Relaxed structures: amorphous Si41B24Al18La17 oxide

A learned potential made each cell by melting and quenching, and DFT then relaxed it at 0 K.

A cell of the glass, with its volume free (Al7B9La6O63Si15), relaxed in r2SCAN+rVV10:
100
Lattice="11.0844 0 0 0 11.0844 0 0 0 11.0844" pbc="T T T"
La 10.047 11.02 0.101
La 0.408 5.96 0.575
La 4.11 7.606 0.726
B 1.751 1.834 0.835
O 5.73 0.183 0.952
O 0.504 1.411 1.138
Al 6.131 4.053 1.107
O 1.027 9.736 1.174
O 7.634 3.204 1.373
O 2.698 5.63 1.398
O 2.768 1.447 1.729
O 4.933 3.015 1.799
O 6.022 5.674 1.885
O 4.669 9.382 2.031
B 5.059 10.629 1.998
O 10.92 7.57 2.192
O 8.747 1.027 2.309
Si 4.13 1.91 2.545
Si 0.26 9.048 2.472
O 8.562 5.702 2.647
O 10.103 10.208 2.576
Si 8.177 2.548 2.71
B 3.039 5.888 2.677
O 4.742 0.456 3.046
O 3.243 7.227 3.008
Si 7.025 6.12 3.061
B 9.601 0.324 3.16
O 9.396 3.535 3.311
B 9.398 4.931 3.417
O 3.338 4.909 3.576
La 1.292 0.772 3.735
O 6.776 7.56 3.718
O 1.296 9.329 3.702
O 7.153 2.458 3.944
O 1.116 3.301 3.918
O 3.491 2.325 4.009
O 10.111 0.872 4.253
Si 2.611 3.717 4.339
O 10.255 5.42 4.325
Al 2.349 8.013 4.313
O 6.786 5.273 4.51
O 1.436 6.668 4.856
Al 6.836 3.634 5.171
Al 6.538 6.927 5.377
Si 0.028 6.29 5.486
O 3.302 8.834 5.543
La 10.669 3.175 5.794
O 10.335 7.677 5.775
O 1.184 1.333 5.903
O 2.76 3.957 5.92
O 5.403 3.37 6.016
La 4.611 11.033 6.012
O 5.031 6.998 6.155
O 8.808 9.724 6.259
O 6.762 10.972 6.291
O 8.127 3.725 6.403
O 7.814 7.278 6.44
O 0.056 5.167 6.632
Si 9.1 8.18 6.684
B 8.015 10.726 6.718
Si 4.035 3.445 6.826
Si 3.903 7.926 6.815
O 3.69 1.874 7.098
Al 2.019 1.33 7.424
O 2.831 7.06 7.639
O 8.587 0.467 7.714
O 4.555 9.127 7.737
O 2.574 10.855 7.853
Si 7.686 3.973 7.951
O 4.021 4.324 8.135
O 6.723 5.238 8.179
O 9.527 8.112 8.231
O 1.158 2.555 8.36
O 7.066 2.552 8.518
Al 3.185 5.731 8.702
O 9.084 4.16 8.807
Si 8.018 1.335 8.935
Al 3.719 10.17 8.918
O 5.071 0.099 9.39
B 9.76 3.305 9.603
O 1.879 4.957 9.621
Si 6.06 5.732 9.601
O 4.571 6.41 9.641
B 9.495 7.874 9.557
O 9.384 1.961 9.676
Si 1.334 3.445 9.69
O 0.344 9.881 9.872
O 7.54 0.369 10.161
O 7.035 6.947 10.153
O 10.144 6.956 10.236
O 10.871 3.697 10.298
B 7.289 8.267 10.337
O 8.57 8.762 10.285
O 6.096 4.457 10.539
O 3.05 9.69 10.455
Si 6.081 10.777 10.541
O 6.242 9.129 10.625
Si 1.516 9.205 10.739
O 2.113 2.6 10.847
O 1.793 7.626 10.883

A cell of the glass, with its volume free (Al6B9La7O63Si15), relaxed in r2SCAN+rVV10:
100
Lattice="11.1736 0 0 0 11.1736 0 0 0 11.1736" pbc="T T T"
O 3.233 0.972 0.089
O 11.019 4.178 0.142
Si 1.402 3.759 0.321
O 8.431 4.795 0.429
O 6.918 8.796 0.42
B 2.024 1.043 0.633
La 5.504 1.692 0.561
Si 11.088 10.503 0.566
O 1.256 2.181 0.815
O 5.758 4.069 0.859
La 9.917 6.697 1.092
O 10.994 9.01 1.092
B 8.64 10.949 1.08
O 1.381 11.053 1.064
O 9.911 0.335 1.178
O 1.073 6.662 1.273
Si 7.266 4.256 1.388
La 2.321 8.634 1.464
B 2.121 5.886 1.62
O 2.043 4.504 1.663
O 7.738 2.731 1.806
O 3.307 6.498 1.921
Si 7.054 9.057 1.997
La 10.07 2.752 2.088
O 8.183 10.249 2.153
O 4.114 2.455 2.297
O 7.741 7.634 2.545
O 5.647 9.433 2.606
O 7.04 5.332 2.704
O 10.164 5.045 2.885
La 4.516 4.834 2.958
B 6.869 6.679 3.083
O 3.282 0.222 3.439
Si 3.341 1.819 3.537
O 1.306 10.077 3.61
O 1.898 2.579 3.787
O 5.792 7.045 3.815
O 3.417 9.061 3.762
B 2.701 10.195 3.756
O 10.538 0.965 3.946
Al 5.235 8.828 4.252
O 9.253 3.279 4.416
Si 10.02 4.739 4.476
O 2.999 4.86 4.614
Si 0.312 10.962 4.589
O 4.302 2.201 4.798
O 6.884 9.852 4.787
Si 1.852 3.822 4.901
O 0.369 4.4 5.043
B 7.533 10.865 5.109
Al 9.596 1.79 5.275
O 9.284 5.855 5.339
O 10.456 9.928 5.306
O 8.141 0.766 5.423
O 1.327 0.409 5.656
O 4.834 8.885 5.943
O 2.275 2.923 6.312
Si 3.868 2.237 6.353
O 10.581 2.173 6.622
O 2.741 7.422 6.608
O 0.509 6.743 6.684
Al 1.035 1.631 6.845
B 1.458 7.76 6.785
Al 9.445 6.588 6.914
Si 10.575 9.486 6.884
O 4.966 3.164 7.044
Si 4.269 7.861 7.006
O 3.643 0.86 7.067
O 9.569 8.297 7.135
O 0.991 9.015 7.101
O 5.207 6.598 7.216
B 0.547 5.628 7.54
O 10.406 5.3 7.847
O 10.235 10.792 7.779
O 7.945 6.504 7.928
O 1.647 5.08 8.023
Al 6.168 5.833 8.441
O 1.136 1.082 8.518
O 3.997 8.649 8.47
Si 5.409 3.404 8.595
O 6.899 4.089 8.567
Si 10.791 0.59 8.972
O 4.608 4.781 8.982
La 3.554 11.091 9.09
Al 2.913 5.219 9.208
O 7.65 9.081 9.187
Si 7.909 7.439 9.343
La 9.269 3.984 9.426
O 9.866 1.804 9.478
O 5.156 2.13 9.507
B 3.3 8.142 9.594
O 2.958 6.859 9.767
O 6.53 6.766 9.875
O 9.26 7.098 10.147
O 5.603 10.706 10.199
O 11.065 10.67 10.157
O 2.422 3.981 10.322
Si 6.956 9.902 10.395
O 2.941 9.125 10.483
O 7.951 11.084 11.082

A cell of the glass, with its volume free (Al7B9La6O63Si15), relaxed in r2SCAN+rVV10:
100
Lattice="11.0937 0 0 0 11.0937 0 0 0 11.0937" pbc="T T T"
O 0.204 4.102 -0.001
Si 7.663 6.164 0.22
O 2.801 2.625 0.578
O 9.14 2.755 0.882
O 6.587 6.994 1.03
O 2.979 7.845 1.042
La 5.343 8.793 1
Si 0.307 10.584 1.177
O 0.965 0.944 1.324
O 8.596 5.289 1.301
O 0.381 6.646 1.341
O 9.774 10.799 1.261
Si 2.145 1.948 1.916
Si 8.797 3.835 2.024
Al 1.524 7.88 1.962
O 9.157 8.744 2.167
O 0.939 9.541 2.234
B 8.955 10.103 2.176
Al 10.573 5.908 2.671
O 1.69 3.173 2.892
O 10.142 4.188 2.9
O 3.003 1.055 2.992
O 7.629 3.435 3.047
O 8.134 10.733 3
B 8.663 7.852 3.099
O 4.605 9.436 3.247
O 9.411 6.827 3.495
O 7.372 7.997 3.575
O 1.926 7.63 3.661
O 0.791 5.573 3.823
Al 0.385 3.591 4.01
O 6.279 5.528 3.953
Si 6.802 4.028 4.317
B 1.776 6.426 4.283
La 2.155 10.19 4.348
O 10.795 2.013 4.41
Si 6.735 6.932 4.643
O 5.659 3 4.735
Al 8 10.431 4.72
Si 5.116 9.324 4.778
La 3.372 2.653 4.913
O 5.471 7.751 5.209
O 6.327 10.338 5.186
O 2.573 6.036 5.336
O 9.096 9.221 5.359
O 10.967 10.678 5.411
O 8.645 0.822 5.493
Si 10.27 1.105 5.612
O 1.176 3.832 5.605
O 7.732 4.163 5.703
O 3.821 9.528 5.745
B 10.37 9.396 5.765
O 7.723 6.552 5.855
O 2.399 0.769 6.014
O 0.099 8.509 6.368
Si 1.81 5.051 6.469
B 7.859 5.346 6.467
O 4.517 1.436 6.678
La 6.797 1.695 6.822
B 3.463 0.601 6.863
O 10.532 1.706 7.089
O 2.974 4.203 7.245
O 0.965 6.064 7.346
La 4.108 7.816 7.742
O 8.101 5.333 7.786
Al 0.282 7.608 7.916
O 4.673 5.659 7.955
O 3.446 10.842 7.969
O 6.087 8.708 8.116
B 3.852 4.67 8.282
O 7.363 11.035 8.422
Al 0.402 1.546 8.522
O 6.913 3.075 8.522
O 0.526 10.884 8.613
O 1.643 8.502 8.74
O 9.829 8.368 8.763
Si 7.728 4.334 9.028
O 1.811 2.322 9.111
Si 6.531 9.821 9.144
Si 3.889 0.075 9.495
O 3.74 4.086 9.524
Si 1.378 9.874 9.527
O 9.202 3.976 9.594
O 10.861 6.552 9.59
B 9.725 7.325 9.668
La 9.277 10.585 9.747
O 4.21 1.594 9.806
O 10.391 1.728 9.933
Si 3.053 2.724 10.05
O 5.181 10.35 9.96
O 7.008 5.152 10.236
O 4.202 7.709 10.181
O 2.655 10.515 10.32
O 2.32 6.21 10.503
O 7.398 9.484 10.487
O 8.739 7.115 10.553
Si 10.066 3.15 10.66
Al 0.701 5.756 10.854
B 3.16 7.2 10.876
O 0.373 9.739 10.851

A cell of the glass, with its volume free (Al7B9La6O65Si16), relaxed in r2SCAN+rVV10:
103
Lattice="11.1143 0 0 0 11.1143 0 0 0 11.1143" pbc="T T T"
Si 10.549 4.703 0.133
La 6.906 4.563 0.307
B 1.744 6.124 0.37
O 2.667 1.96 0.595
Al 4.316 7.123 0.706
O 0.826 5.146 0.795
Si 9.7 8.964 0.95
O 5.258 5.723 1.245
O 2.814 6.257 1.217
O 0.187 8.681 1.242
O 9.376 4.527 1.271
Al 10.193 0.7 1.38
O 8.854 7.706 1.514
O 0.749 0.933 1.61
La 5.677 11.065 1.589
B 1.883 1.612 1.677
O 9.382 10.343 1.72
O 4.524 8.537 1.792
O 9.258 2.032 1.911
O 5.727 2.852 1.999
B 0.633 8.19 2.459
Si 9.261 3.483 2.57
La 3.851 4.415 2.631
O 2.457 1.996 2.904
B 6.634 2.581 2.975
Si 9.23 7.335 3.058
O 1.798 8.436 3.055
O 7.673 3.634 3.153
O 10.863 7.313 3.156
O 6.523 8.881 3.21
Si 5 8.224 3.292
O 8.52 5.986 3.46
O 6.665 1.459 3.702
O 10.316 3.842 3.679
O 4.602 6.675 3.662
O 8.739 8.574 4.007
B 7.47 8.984 4.236
Si 2.366 1.176 4.342
Al 7.36 5.128 4.413
O 1.108 0.207 4.461
O 3.756 0.285 4.475
O 5.611 4.689 4.477
O 2.28 4.815 4.515
O 4.337 8.919 4.582
B 5.222 6.051 4.896
La 1.981 7.248 4.97
O 6.535 6.701 5.138
Al 10.344 4.535 5.269
O 2.609 2.334 5.446
O 7.074 9.413 5.477
O 10.795 6.197 5.644
Si 3.877 10.143 5.551
O 8.52 4.475 5.708
Si 1.983 3.8 5.784
Al 0.846 10.243 5.84
La 6.732 0.806 6.033
O 4.272 6.239 5.95
O 8.94 0.968 6.082
O 0.427 3.647 6.123
O 0.081 8.647 6.065
O 2.456 9.594 6.059
Al 7.068 7.851 6.423
Si 10.293 7.411 6.624
O 8.734 7.622 6.657
O 4.884 10.531 6.726
O 0.305 0.236 7.005
O 2.81 4.37 7.084
Si 9.946 0.735 7.284
Si 8.085 4.508 7.299
Si 3.611 5.743 7.358
O 6.988 5.649 7.467
O 7.389 3.081 7.627
O 2.625 6.98 7.72
O 6.091 7.921 7.904
O 9.404 4.861 8.148
O 10.636 6.941 8.183
O 10.106 2.033 8.279
O 9.247 10.704 8.307
O 6.439 0.921 8.485
O 4.697 5.612 8.534
Si 6.109 6.431 8.636
B 10.036 5.909 8.822
Si 6.843 2.362 9.049
O 2.706 9.509 9.122
La 5.257 9.981 9.249
Al 2.686 7.729 9.329
O 0.45 9.929 9.401
B 1.734 10.392 9.443
Si 10.043 10.333 9.646
Si 9.781 2.156 9.826
O 1.958 0.564 9.899
O 5.832 3.243 9.888
O 8.205 2.471 10.046
O 6.863 6.311 10.012
O 10.027 5.794 10.192
O 4.245 7.748 10.197
O 1.609 6.805 10.341
O 9.389 9.147 10.488
O 10.037 0.668 10.588
O 10.712 3.23 10.572
B 2.942 0.92 10.798
O 4.098 0.248 10.929
O 6.574 10.321 11.054

A cell of the glass, with its volume free (Al7B9La6O63Si15), relaxed in r2SCAN+rVV10:
100
Lattice="11.0676 0 0 0 11.0676 0 0 0 11.0676" pbc="T T T"
Al 4.919 10.549 0.094
Si 2.416 6.203 0.344
O 8.005 4.599 0.424
Si 7.587 8.648 0.405
O 6.171 9.375 0.388
O 1.242 9.639 0.542
Al 7.993 2.827 0.6
B 10.853 5.834 0.623
O 9.553 2.171 0.737
O 4.744 3.201 0.752
O 3.595 9.645 0.92
O 7.332 7.124 0.954
O 1.022 6.043 1.174
O 5.182 0.601 1.442
Si 8.228 5.853 1.376
O 9.798 6.268 1.363
O 3.592 6.396 1.423
O 8.539 9.547 1.446
B 2.32 9.895 1.407
La 10.822 0.679 1.515
Si 5.363 2.178 1.805
O 1.317 2.222 2.11
O 6.995 2.443 2.078
O 2.739 4.136 2.378
B 8.126 10.238 2.596
B 1.639 3.352 2.668
O 5.331 5.041 2.745
Si 3.749 5.34 2.663
O 2.13 10.308 2.673
O 8.677 0.379 2.868
O 7.871 5.618 2.938
La 4.682 9.549 3.074
O 4.657 2.434 3.251
O 7.202 9.698 3.458
Al 7.944 1.867 3.583
O 0.826 3.893 3.729
Si 6.403 5.824 3.657
O 6.097 7.405 3.782
O 9.057 3.101 3.936
O 3.406 6.053 4.066
O 4.299 0.236 4.544
Si 5.064 1.646 4.609
O 6.646 1.578 4.723
Al 7.222 8.468 4.726
O 3.153 8.646 4.732
B 1.09 3.529 4.975
La 9.254 4.963 4.97
O 10.895 0.534 5.057
O 6.677 5.152 5.078
Si 3.213 7.145 5.247
O 8.709 7.728 5.228
O 2.102 2.595 5.289
La 2.031 10.831 5.283
O 4.434 2.652 5.824
O 1.819 6.651 5.938
B 3.179 3.152 5.952
O 0.534 4.281 6.003
O 6.182 8.901 6.028
B 10.256 0.834 6.192
O 8.984 1.422 6.266
O 4.417 6.898 6.343
O 3.018 4.349 6.642
B 9.165 7.676 6.562
Si 1.607 5.287 6.768
O 8.363 4.005 6.938
La 5.63 4.703 7.033
O 9.546 6.431 7.01
Si 5.483 7.972 7.133
O 3.223 10.997 7.155
O 10.909 0.591 7.42
Si 8.371 2.453 7.375
O 9.165 8.748 7.385
O 6.811 2.148 7.822
O 6.461 6.859 7.817
O 4.564 8.835 8.123
O 1.198 5.643 8.227
Si 3.696 10.202 8.458
O 9.359 2.307 8.688
Si 10.233 0.937 8.889
O 1.136 2.995 8.998
La 8.447 5.899 8.986
Al 9.507 9.156 9.042
O 4.66 3.063 9.079
O 6.777 4.384 9.082
O 2.301 9.683 9.144
Si 6.271 2.82 9.246
O 9.309 10.822 9.409
Al 1.029 4.599 9.557
O 11.024 8.513 9.607
O 4.563 11.006 9.559
B 1.401 1.949 9.844
O 0.396 0.997 9.981
O 8.324 8.319 10.063
Si 1.416 8.828 10.15
O 2.258 7.44 10.425
O 6.913 2.1 10.5
Al 3.64 3.198 10.509
O 2.589 4.786 10.53
O 10.72 5.244 10.455
O 2.508 1.885 10.59

A cell of the glass, with its volume free (Al6B9La7O63Si15), relaxed in r2SCAN+rVV10:
100
Lattice="10.9537 0 0 0 10.9537 0 0 0 10.9537" pbc="T T T"
La 5.765 8.074 0.396
O 0.719 0.302 0.556
Si 10.776 5.026 0.651
O 5.176 10.137 0.913
Si 4.033 0.262 1.094
O 3.647 7.101 1.07
O 7.98 8.537 1.056
B 8.663 9.731 1.087
O 10.355 6.467 1.151
O 4.668 1.679 1.615
O 0.503 4.054 1.773
Al 1.169 10.521 2.144
O 1.018 8.767 2.166
O 2.931 10.751 2.212
O 9.337 1.913 2.318
O 8.902 10.248 2.376
O 6.617 6.111 2.466
Si 3.633 6.885 2.654
O 6.957 0.972 2.789
Si 5.696 1.946 2.83
Al 10.416 3.108 2.802
O 6.047 3.506 2.809
La 8.783 7.181 2.877
Si 8.55 0.727 3.041
O 4.1 5.336 3.009
Si 5.739 5.031 3.264
O 2.092 6.787 3.28
O 4.45 8.025 3.408
O 9.658 4.563 3.517
O 0.378 0.004 3.582
Si 1.109 8.113 3.675
O 0.621 2.63 4.06
O 4.91 1.465 4.219
La 1.845 4.569 4.17
O 7.479 8.71 4.186
O 10.717 7.566 4.346
O 8.721 0.785 4.703
B 3.687 1.92 4.722
La 4.096 9.799 4.684
Al 0.97 1.052 4.769
O 2.758 0.932 4.884
O 5.855 5.063 4.878
O 1.929 8.897 4.866
O 3.481 3.211 5.067
Si 9.218 4.414 5.05
O 8.321 3.089 5.231
O 8.493 5.789 5.46
B 8.486 1.768 5.633
Si 7.266 8.928 5.709
O 10.585 4.278 5.944
Al 6.862 5.89 5.962
O 6.249 10.187 6.177
O 6.448 7.594 6.279
O 0.623 0.672 6.464
O 1.669 5.542 6.459
O 8.619 9.208 6.608
O 8.441 1.513 6.969
O 3.876 6.084 6.969
La 0.373 8.82 6.979
O 4.254 8.643 7.107
Si 0.267 5.023 7.225
B 2.57 6.367 7.211
La 4.464 3.614 7.436
O 10.447 6.491 7.546
Al 5.152 7.179 7.541
O 6.345 5.455 7.578
B 6.179 10.503 7.559
Si 1.701 0.855 7.657
O 2.729 2.038 7.719
O 6.352 2.393 7.651
O 2.435 10.315 7.684
B 8.551 10.028 7.752
B 7.634 2.181 7.923
O 2.013 7.274 8.02
B 9.221 6.114 8.098
O 5.001 10.797 8.176
O 9.255 4.739 8.262
Si 3.82 9.65 8.305
O 9.732 10.338 8.271
O 7.322 10.36 8.296
O 0.795 4.021 8.354
O 8.185 6.863 8.428
B 6.929 6.091 8.825
O 0.864 0.774 9.135
O 8.24 2.571 9.131
O 3.281 4.522 9.237
O 5.912 7.09 9.154
O 0.497 9.016 9.494
Si 1.82 4.098 9.637
Si 8.519 4.084 9.617
O 3.712 8.904 9.709
O 7.252 5.088 9.825
Al 10.502 10.425 9.881
Si 1.684 1.184 10.531
O 1.071 5.285 10.525
O 1.643 2.779 10.568
La 1.823 7.654 10.567
O 3.193 0.647 10.67
O 9.585 4.171 10.838
O 9.169 10.32 10.948
